Relaxed surfaces of WMo3N6 (P63/mcm)

Miller indices refer to the conventional cell with roughly a = 4.9 Å, c = 10.2 Å. A slab's termination, or an adsorbate's site, needn't be the most stable one. Unless it was free, the lattice is the bulk crystal's, which may come from another functional.

A (10-13) slab (24 Mo, 48 N and 8 W atoms), relaxed in r2SCAN with the first 31 atoms held:
80
Lattice="4.9635 0 0 2.4817 16.3402 0 0 0 25.1349" pbc="T T F"
Mo 5.812 8.863 10.579
N 1.68 10.782 10.698
W 2.482 12.637 10.821
N 3.283 14.492 10.945
Mo 1.634 0.071 11.063
N 0.879 2.011 11.165
N 4.162 5.827 11.33
Mo 3.267 7.704 11.481
N 4.162 9.58 11.633
N 5.842 13.397 11.797
Mo 6.597 15.337 11.899
N 3.283 0.916 12.018
W 2.482 2.771 12.141
N 1.68 4.626 12.265
Mo 5.812 6.545 12.383
N 1.603 8.485 12.485
N 3.283 12.301 12.65
Mo 4.178 14.178 12.801
N 3.283 16.054 12.953
N 4.085 3.53 13.117
Mo 3.33 5.471 13.219
N 4.162 7.39 13.337
W 4.963 9.245 13.461
N 5.765 11.1 13.585
Mo 6.597 13.019 13.703
N 5.842 14.959 13.805
N 1.68 2.435 13.97
Mo 0.786 4.312 14.121
N 1.68 6.188 14.272
N 3.361 10.004 14.437
Mo 4.115 11.945 14.539
N 0.89 2.953 7.409
N 4.177 11.086 7.614
N 4.429 14.409 7.58
N 5.661 6.336 7.67
Mo 1.675 4.747 7.768
N 3.3 1.439 8.179
Mo 3.658 12.718 8.218
N 3.382 5.161 8.396
W 4.867 15.995 8.389
Mo 4.174 3.357 8.456
N 1.664 9.329 8.748
Mo 5.828 11.108 8.89
N 6.78 12.854 8.873
N 0.848 0.421 9.127
Mo 1.673 2.387 9.234
W 5.003 6.268 9.418
N 0.84 4.346 9.459
N 4.134 8.035 9.572
Mo 3.321 9.981 9.715
N 4.205 11.954 9.954
N 5.757 15.639 10.015
Mo 4.167 1.198 10.145
N 3.332 3.078 10.313
N 1.588 6.934 10.47
N 3.267 13.851 14.645
N 4.213 1.261 14.784
W 2.555 15.804 14.816
Mo 3.338 3.145 15.022
N 4.073 5.09 15.146
N 5.783 8.855 15.279
Mo 1.668 10.764 15.457
N 1.79 0.09 15.603
N 5.755 12.675 15.621
Mo 0.863 2.061 15.856
N 1.706 4.005 16.024
W 2.39 5.934 16.006
N 3.286 7.742 16.287
Mo 4.077 9.563 16.283
N 3.294 11.543 16.477
Mo 3.391 0.869 16.636
N 4.153 2.642 16.847
N 6.851 15.53 16.842
Mo 1.599 8.419 17.024
W 4.854 12.259 17.233
N 1.195 6.616 17.309
N 5.7 10.404 17.409
Mo 3.753 15.534 17.353
N 1.74 0.753 18.048
N 4.454 13.817 18.071

A (11-22) slab (30 Mo, 60 N and 10 W atoms), relaxed in r2SCAN:
100
Lattice="8.597 0 0 0 11.1956 0 0 0 26.1714" pbc="T T F"
N 1.38 3.521 7.341
N 7.217 3.521 7.341
N 0 6.292 7.842
N 0 0.716 8.277
Mo 1.543 1.961 8.325
Mo 7.054 1.961 8.325
N 2.987 0.379 8.429
N 5.61 0.379 8.429
Mo 4.299 1.921 8.419
W 0 4.366 8.36
N 2.932 8.566 8.719
N 5.665 8.566 8.719
W 4.299 9.884 8.839
Mo 1.421 7.161 8.991
Mo 7.176 7.161 8.991
N 0 8.637 8.972
Mo 4.299 7.126 9.143
N 0 2.752 9.541
N 2.876 2.633 9.666
N 5.721 2.633 9.666
N 1.406 5.318 9.835
N 7.191 5.318 9.835
N 4.299 5.195 9.863
Mo 0 0.824 10.439
Mo 2.813 0.741 10.515
Mo 5.784 0.741 10.515
N 4.299 10.438 10.639
N 1.389 10.472 10.693
N 7.208 10.472 10.693
W 0 9.061 10.822
W 4.299 3.464 10.869
N 1.379 7.519 10.988
N 7.218 7.519 10.988
N 4.299 7.487 11.082
Mo 0 5.976 11.217
Mo 2.818 6.006 11.179
Mo 5.779 6.006 11.179
N 4.299 1.541 11.734
N 1.388 1.536 11.826
N 7.209 1.536 11.826
N 2.905 4.15 12.13
N 5.692 4.15 12.13
N 0 4.099 12.165
Mo 4.299 10.876 12.693
Mo 1.457 10.873 12.757
Mo 7.14 10.873 12.757
N 0 9.408 12.896
N 2.904 9.358 12.942
N 5.693 9.358 12.942
W 0 2.297 13.086
W 4.299 7.895 13.086
N 2.904 6.432 13.23
N 5.693 6.432 13.23
N 0 6.382 13.275
Mo 1.457 4.917 13.414
Mo 7.14 4.917 13.414
Mo 4.299 4.914 13.478
N 2.905 0.444 14.042
N 5.692 0.444 14.042
N 0 0.495 14.006
N 1.388 3.058 14.346
N 7.209 3.058 14.346
N 4.299 3.053 14.438
Mo 0 9.814 14.955
Mo 2.818 9.784 14.992
Mo 5.779 9.784 14.992
N 4.299 8.302 15.09
N 1.379 8.271 15.183
N 7.218 8.271 15.183
W 4.299 1.13 15.302
W 0 6.729 15.349
N 1.389 5.317 15.478
N 7.208 5.317 15.478
N 4.299 5.352 15.533
Mo 0 3.77 15.733
Mo 2.813 3.853 15.657
Mo 5.784 3.853 15.657
N 1.406 10.472 16.337
N 7.191 10.472 16.337
N 4.299 10.595 16.309
N 2.876 1.961 16.505
N 5.721 1.961 16.505
N 0 1.842 16.631
Mo 4.299 8.664 17.028
N 0 7.153 17.2
Mo 1.421 8.628 17.18
Mo 7.176 8.628 17.18
W 4.299 5.906 17.332
N 2.932 7.224 17.452
N 5.665 7.224 17.452
N 2.987 4.215 17.743
N 5.61 4.215 17.743
W 0 0.228 17.812
Mo 1.543 2.633 17.847
Mo 7.054 2.633 17.847
Mo 4.299 2.673 17.752
N 0 3.878 17.894
N 0 9.497 18.329
N 1.38 1.073 18.831
N 7.217 1.073 18.831

A (11-24) slab (36 Mo, 72 N and 12 W atoms), relaxed in r2SCAN:
120
Lattice="8.597 0 0 0 14.1156 0 0 0 24.7676" pbc="T T F"
Mo 0 4.093 7.526
Mo 2.788 4.172 7.51
Mo 5.809 4.172 7.51
N 0 1.9 7.626
N 1.342 5.659 7.597
N 7.255 5.659 7.597
N 2.852 2.277 7.656
N 5.745 2.277 7.656
N 4.299 5.517 7.716
N 0 12.23 7.9
W 0 6.899 8.046
N 4.299 9.168 8.005
N 1.277 8.774 8.195
N 7.32 8.774 8.195
N 2.964 11.965 8.233
N 5.633 11.965 8.233
W 0 14.044 8.288
Mo 2.758 10.157 8.603
Mo 5.839 10.157 8.603
Mo 0 10.372 8.652
Mo 1.464 2.383 9.122
Mo 4.299 2.407 9.14
Mo 7.133 2.383 9.122
N 2.913 3.96 9.442
N 5.684 3.96 9.442
N 1.406 0.298 9.474
N 4.299 0.309 9.491
N 7.191 0.298 9.474
N 0 3.814 9.457
W 4.299 12.386 9.494
W 4.299 5.534 9.653
N 0 6.891 9.935
N 2.894 6.89 9.942
N 5.703 6.89 9.942
N 4.299 10.473 10.032
N 1.391 10.444 10.124
N 7.206 10.444 10.124
Mo 4.299 8.409 10.24
Mo 1.463 8.352 10.285
Mo 7.134 8.352 10.285
Mo 2.852 0.673 10.941
Mo 5.745 0.673 10.941
Mo 0 0.637 11.038
N 1.39 2.167 11.22
N 7.208 2.167 11.22
N 2.923 12.772 11.228
N 5.674 12.772 11.228
N 4.299 2.137 11.259
N 0 12.693 11.314
W 0 3.582 11.532
W 0 10.686 11.547
N 4.299 5.179 11.692
N 1.376 5.085 11.769
N 7.221 5.085 11.769
N 0 8.683 11.753
N 2.913 8.659 11.767
N 5.684 8.659 11.767
Mo 0 6.613 12.045
Mo 2.818 6.598 12.045
Mo 5.779 6.598 12.045
Mo 4.299 13.045 12.722
Mo 1.481 13.06 12.722
Mo 7.117 13.06 12.722
N 2.922 0.457 12.999
N 5.675 0.457 12.999
N 1.386 10.998 13
N 4.299 10.975 13.014
N 7.211 10.998 13
N 0 0.363 13.075
W 4.299 1.96 13.236
W 4.299 8.971 13.22
N 0 3.406 13.509
N 2.909 3.375 13.548
N 5.688 3.375 13.548
N 1.376 6.886 13.54
N 7.221 6.886 13.54
N 4.299 6.965 13.453
Mo 4.299 4.906 13.729
Mo 1.447 4.869 13.827
Mo 7.15 4.869 13.827
Mo 0 11.249 14.527
Mo 2.836 11.306 14.483
Mo 5.761 11.306 14.483
N 2.907 9.213 14.643
N 5.69 9.213 14.643
N 0 9.185 14.736
N 1.404 12.767 14.826
N 4.299 12.767 14.832
N 7.193 12.767 14.826
W 0 0.008 15.114
N 1.386 1.582 15.326
N 7.211 1.582 15.326
N 4.299 1.728 15.31
N 0 5.233 15.276
N 2.892 5.244 15.294
N 5.705 5.244 15.294
W 0 7.271 15.273
Mo 0 3.135 15.628
Mo 2.834 3.159 15.645
Mo 5.763 3.159 15.645
Mo 4.299 9.286 16.116
Mo 1.541 9.501 16.165
Mo 7.056 9.501 16.165
W 4.299 5.614 16.48
N 1.335 7.693 16.535
N 7.263 7.693 16.535
N 3.021 10.884 16.573
N 5.576 10.884 16.573
W 4.299 12.759 16.721
N 0 10.489 16.763
N 4.299 7.427 16.868
N 0 0.025 17.052
N 1.446 3.266 17.111
N 7.151 3.266 17.111
N 4.299 3.643 17.142
Mo 4.299 1.449 17.242
N 2.957 13.999 17.171
N 5.64 13.999 17.171
Mo 1.511 1.37 17.257
Mo 7.086 1.37 17.257

A (11-23) slab (36 Mo, 72 N and 12 W atoms), relaxed in r2SCAN with the first 43 atoms held:
120
Lattice="8.597 0 0 4.2985 12.4955 0 0 0 26.6987" pbc="T T F"
N 4.299 11.619 11.294
N 7.209 11.573 11.356
N 9.985 11.573 11.356
Mo 1.469 3.592 11.557
Mo 4.299 3.555 11.608
Mo 7.128 3.592 11.557
N 2.91 5.11 11.647
N 5.687 5.11 11.647
N 8.597 5.064 11.709
W 4.299 6.581 11.74
N 2.91 8.052 11.834
N 5.687 8.052 11.834
N 8.597 8.098 11.771
Mo 4.299 9.606 11.873
Mo 7.128 9.569 11.923
Mo 10.066 9.569 11.923
N 1.388 1.588 12.124
N 7.209 1.588 12.124
N 4.299 1.542 12.187
W 8.597 12.089 12.737
N 5.687 10.095 13.349
N 8.597 10.141 13.287
N 11.507 10.095 13.349
Mo 2.83 2.114 13.551
Mo 5.767 2.114 13.551
Mo 8.597 2.077 13.601
N 1.388 3.631 13.64
N 7.209 3.631 13.64
N 4.299 3.585 13.702
W 8.597 5.102 13.733
N 4.299 6.619 13.764
N 7.209 6.573 13.827
N 9.985 6.573 13.827
Mo 2.83 8.09 13.916
Mo 5.767 8.09 13.916
Mo 8.597 8.127 13.866
N 2.91 0.109 14.117
N 5.687 0.109 14.117
N 8.597 0.063 14.18
W 4.299 10.61 14.73
N 7.209 8.616 15.342
N 9.985 8.616 15.342
N 4.299 8.662 15.28
N 4.298 1.528 7.209
N 2.94 8.049 7.585
N 5.656 8.05 7.585
Mo 4.298 6.516 7.736
Mo 7.117 6.59 7.705
Mo 10.075 6.589 7.705
N 8.596 7.969 7.779
N 5.635 11.093 7.808
N 11.558 11.093 7.808
W 4.297 9.314 7.886
N 8.597 11.188 7.862
Mo 2.962 0.119 7.976
Mo 5.635 0.119 7.975
Mo 8.597 0.077 7.988
N 4.298 4.482 8.084
N 7.158 4.725 8.117
N 10.035 4.724 8.117
W 4.298 2.609 8.81
N 1.423 0.606 9.326
N 7.173 0.607 9.325
N 4.298 0.594 9.455
Mo 8.597 5.043 9.57
Mo 2.827 5.063 9.553
Mo 5.77 5.063 9.553
N 4.298 6.536 9.697
N 7.212 6.626 9.664
N 9.982 6.625 9.663
W 8.596 8.17 9.712
N 4.298 9.595 9.766
N 7.19 9.557 9.829
N 10.003 9.557 9.829
Mo 5.784 11.075 9.9
Mo 8.597 11.093 9.903
Mo 11.41 11.076 9.9
N 2.908 3.066 10.116
N 5.689 3.066 10.115
N 8.597 3.016 10.173
W 8.596 1.086 10.752
Mo 1.458 0.645 15.56
Mo 4.288 0.592 15.597
Mo 7.121 0.615 15.569
N 2.912 2.142 15.657
N 5.686 2.141 15.669
N 8.555 2.109 15.701
N 8.618 5.167 15.776
Mo 4.313 6.644 15.823
W 4.301 3.58 15.853
N 2.931 5.115 15.897
N 5.71 5.109 15.9
Mo 7.161 6.645 15.901
Mo 10.066 6.645 15.911
N 5.724 11.086 16.049
N 8.617 11.066 16.137
N 11.508 11.086 16.092
W 8.778 9.233 16.916
N 2.91 7.21 17.295
N 5.762 7.236 17.265
N 8.596 7.222 17.286
Mo 4.324 11.368 17.509
Mo 7.038 11.524 17.495
Mo 10.062 11.713 17.545
W 8.672 2.367 17.58
N 7.268 0.5 17.709
N 1.248 0.577 17.728
N 1.411 3.577 17.684
N 4.307 0.32 17.813
N 4.334 3.762 17.767
Mo 5.78 5.17 17.946
Mo 8.669 5.215 17.865
Mo 2.851 5.196 18.007
N 7.305 3.72 18.068
N 9.986 9.824 18.107
N 7.33 9.948 18.213
W 4.353 7.832 18.323
N 4.332 9.732 18.529
N 9.972 5.577 19.155
N 4.429 6.107 19.234

A (20-23) slab (36 Mo, 72 N and 12 W atoms), relaxed in r2SCAN with the first 51 atoms held:
120
Lattice="4.9635 0 0 2.4817 23.8562 0 0 0 27.4537" pbc="T T F"
N 4.162 10.873 11.514
Mo 5.749 21.32 11.467
N 3.361 13.705 11.683
Mo 1.634 3.214 11.798
W 2.482 6.119 11.919
N 5.765 16.595 11.89
N 6.644 19.499 11.947
Mo 3.33 9.024 12.039
N 4.085 22.39 12.154
N 0.801 1.365 12.324
N 3.283 4.328 12.418
Mo 1.696 14.775 12.371
N 4.085 7.16 12.587
Mo 3.33 20.526 12.702
N 1.68 10.05 12.795
W 2.482 23.43 12.823
Mo 4.115 2.479 12.943
N 5.765 12.954 12.851
N 3.361 15.845 13.058
N 4.162 18.676 13.228
Mo 5.749 8.23 13.275
N 6.644 21.64 13.322
N 3.361 0.615 13.491
Mo 4.115 13.981 13.606
N 0.801 3.505 13.699
W 4.963 16.886 13.727
N 1.68 6.409 13.755
Mo 5.812 19.79 13.847
N 4.085 9.3 13.962
N 3.283 12.131 14.132
Mo 1.696 1.685 14.179
N 5.765 15.095 14.226
N 6.566 17.926 14.395
Mo 3.33 7.436 14.511
W 2.482 10.341 14.631
N 4.162 20.817 14.603
N 3.283 23.721 14.659
Mo 1.634 13.245 14.751
N 3.361 2.755 14.866
N 4.162 5.587 15.036
N 1.68 8.55 15.13
Mo 3.267 18.996 15.083
N 5.842 11.381 15.3
Mo 4.115 0.891 15.415
W 4.963 3.796 15.535
N 3.283 14.272 15.507
N 4.162 17.176 15.563
Mo 0.848 6.7 15.655
N 6.566 20.066 15.771
N 5.765 22.898 15.94
Mo 4.178 12.451 15.987
N 1.746 1.508 7.4
N 3.663 7.312 7.426
N 4.303 10.119 7.777
Mo 0.804 0.006 8.026
Mo 4.055 5.726 8.308
N 4.112 22.103 8.28
N 4.061 0.636 8.462
W 4.88 8.332 8.485
Mo 5.711 11.243 8.501
N 3.276 3.779 8.61
N 0.852 6.528 8.691
N 1.606 9.447 8.969
W 2.41 2.013 9.07
N 4.239 12.345 9.146
N 6.171 18.06 9.22
Mo 5.789 22.805 9.155
Mo 1.635 4.868 9.401
Mo 3.238 10.549 9.585
N 6.654 20.967 9.58
N 1.661 0.219 9.751
N 0.877 2.983 9.842
N 3.318 5.905 10.092
Mo 6.535 16.48 10.11
N 4.157 8.713 10.162
Mo 3.3 22.133 10.231
N 1.606 11.6 10.304
W 2.429 19.124 10.256
N 5.737 14.509 10.442
Mo 4.175 4.02 10.556
N 3.3 17.349 10.569
N 4.072 20.245 10.748
Mo 5.837 9.763 10.907
N 3.294 2.227 11.009
W 4.897 12.718 10.97
N 6.608 23.147 10.995
Mo 4.09 15.611 11.184
N 0.872 5.084 11.28
N 1.683 7.922 11.428
N 0.812 2.024 16.069
N 1.597 4.843 16.216
Mo 5.835 18.167 16.272
N 4.139 7.681 16.428
Mo 1.642 0.216 16.515
N 3.318 10.626 16.453
W 5.046 21.017 16.577
N 5.854 13.534 16.699
Mo 3.214 5.871 16.924
N 6.626 16.425 16.882
N 4.176 19.261 17.032
Mo 1.667 11.653 17.217
W 2.53 14.66 17.193
N 3.367 22.416 17.235
Mo 3.394 17.295 17.346
N 3.304 0.962 17.388
N 4.19 4.089 17.362
N 1.591 6.957 17.603
N 5.794 9.751 17.668
Mo 6.617 23.059 17.665
N 3.278 12.816 17.869
Mo 0.678 5.16 18.048
N 3.755 15.716 18.236
N 5.693 21.513 18.241
W 5.002 7.96 18.348
Mo 4.151 10.991 18.296
N 4.167 6.222 18.755
N 3.378 9.291 18.954
N 5.814 11.694 19.175
Mo 1.681 9.926 19.411
N 5.679 8.459 20.033
